Relaxed structures from a DFT study of the gas-phase ligand exchange In(CH3)3 + BCl3 → In(CH3)2Cl + BCl2CH3

They can include metastable forms and fragments. Learned potentials proposed many of the starting structures.

The products' complex (1 B, 3 C, 3 Cl, 9 H and 1 In atoms, singlet), relaxed in ωB97X-D3(BJ):
17
pbc="F F F"
In 0.842 0.359 -0.93
C 2.161 -0.774 0.278
H 1.775 -1.801 0.364
H 3.176 -0.807 -0.142
H 2.203 -0.33 1.283
C 0.629 1.52 -2.684
H 1.257 2.422 -2.634
H 0.916 0.941 -3.574
H -0.424 1.821 -2.774
C -1.368 -0.932 2.079
H -1.955 -1.864 2.095
H -1.559 -0.398 3.023
H -0.301 -1.201 2.048
Cl -1.363 -0.968 -0.827
B -1.801 -0.04 0.852
Cl -0.666 1.566 0.773
Cl -3.521 0.486 0.768
